Relaxed structures: Fm-3m YSe(100) on Im-3m W(110)

4 cells of YSe(100) on 9 of W(110), with [01-1] along [1-12]; the film is strained by +1.1% and −4.7% in the plane and +0.5% along its normal. The learned potential PET-MAD placed the film on the substrate, for up to three pairs of terminations. DFT then relaxed up to 6 Å on each side of the interface, with the rest of the substrate held and the rest of the film rigid, and the same atoms of each slab alone.

The interface (20 Se, 54 W and 20 Y atoms), relaxed in r2SCAN+rVV10:
94
Lattice="0 7.7376 0 -8.2069 0 0 0 0 40.32" pbc="T T F"
W -7.294 1.292 7.33
W -4.559 1.292 7.33
W -1.823 1.292 7.33
W -8.206 3.872 7.33
W -5.47 3.872 7.33
W -2.735 3.872 7.33
W -6.382 6.451 7.33
W -3.647 6.451 7.33
W -0.911 6.451 7.33
W -8.206 0.001 9.481
W -5.47 0.001 9.481
W -2.734 0.001 9.481
W -6.382 2.58 9.481
W -3.646 2.58 9.481
W -0.911 2.58 9.481
W -7.294 5.16 9.481
W -4.558 5.16 9.481
W -1.823 5.16 9.481
W -7.295 1.29 11.709
W -4.559 1.29 11.709
W -1.824 1.29 11.709
W -5.471 3.869 11.709
W -2.736 3.869 11.709
W 0 3.869 11.709
W -6.383 6.448 11.709
W -3.647 6.448 11.709
W -0.912 6.448 11.709
W -6.386 2.578 13.932
W -3.647 2.575 13.931
W -0.911 2.574 13.934
W -7.295 5.166 13.939
W -4.558 5.163 13.94
W -1.825 5.166 13.943
W -5.472 7.731 13.947
W -2.737 7.73 13.941
W -0.001 7.729 13.944
W -7.291 1.279 16.186
W -4.564 1.257 16.161
W -1.821 1.278 16.163
W -5.47 3.88 16.154
W -2.735 3.889 16.151
W -0.007 3.863 16.156
W -3.655 6.443 16.236
W -0.92 6.448 16.21
W -6.383 6.462 16.211
W -3.642 2.579 18.209
W -6.362 2.586 18.286
W -0.914 2.581 18.308
W -7.32 5.124 18.297
W -8.194 0.003 18.416
W -2.723 0.027 18.418
W -4.605 5.11 18.432
W -1.85 5.132 18.431
W -5.45 0.015 18.542
Y -3.364 2.351 20.979
Y -7.398 2.355 21.065
Y -7.38 6.196 21.082
Se -1.244 0.41 21.164
Y -3.356 6.268 21.167
Se -5.395 0.411 21.438
Se -1.303 4.303 21.381
Se -5.336 4.307 21.506
Se -3.313 2.346 24.118
Se -7.419 2.364 24.149
Se -7.429 6.215 24.134
Y -1.256 0.425 24.173
Se -3.307 6.237 24.178
Y -5.374 0.419 24.266
Y -5.356 4.293 24.292
Y -1.28 4.285 24.252
Se -5.368 0.417 27.095
Se -1.265 0.417 27.095
Y -7.42 2.351 27.095
Y -3.317 2.351 27.095
Se -5.368 4.285 27.095
Se -1.265 4.285 27.095
Y -7.42 6.22 27.095
Y -3.317 6.22 27.095
Se -7.422 2.347 29.89
Se -3.318 2.347 29.89
Se -7.422 6.216 29.89
Se -3.318 6.216 29.89
Y -5.369 0.411 30.059
Y -1.265 0.411 30.059
Y -5.369 4.28 30.059
Y -1.265 4.28 30.059
Y -7.421 2.349 32.623
Y -3.318 2.349 32.623
Y -7.421 6.218 32.623
Y -3.318 6.218 32.623
Se -5.37 0.415 33.053
Se -1.266 0.415 33.053
Se -5.37 4.284 33.053
Se -1.266 4.284 33.053

The strained slab of Fm-3m YSe(100) alone (20 Se and 20 Y atoms), relaxed in r2SCAN+rVV10:
40
Lattice="0 7.7376 0 -8.2069 0 0 0 0 25.6" pbc="T T F"
Se -5.368 0.402 6.812
Se -1.265 0.402 6.812
Se -5.368 4.27 6.812
Se -1.265 4.27 6.812
Y -7.42 2.336 7.294
Y -3.317 2.336 7.294
Y -7.42 6.205 7.294
Y -3.317 6.205 7.294
Y -5.367 0.401 9.829
Y -1.264 0.401 9.829
Y -5.367 4.269 9.829
Y -1.264 4.269 9.829
Se -7.419 2.335 10.013
Se -3.316 2.335 10.013
Se -7.419 6.204 10.013
Se -3.316 6.204 10.013
Se -5.366 0.403 12.806
Se -1.263 0.403 12.806
Y -7.418 2.338 12.806
Y -3.315 2.338 12.806
Se -5.366 4.272 12.806
Se -1.263 4.272 12.806
Y -7.418 6.206 12.806
Y -3.315 6.206 12.806
Se -7.42 2.334 15.601
Se -3.317 2.334 15.601
Se -7.42 6.203 15.601
Se -3.317 6.203 15.601
Y -5.367 0.398 15.77
Y -1.263 0.398 15.77
Y -5.367 4.267 15.77
Y -1.263 4.267 15.77
Y -7.419 2.335 18.333
Y -3.316 2.335 18.333
Y -7.419 6.204 18.333
Y -3.316 6.204 18.333
Se -5.368 0.402 18.764
Se -1.264 0.402 18.764
Se -5.368 4.271 18.764
Se -1.264 4.271 18.764
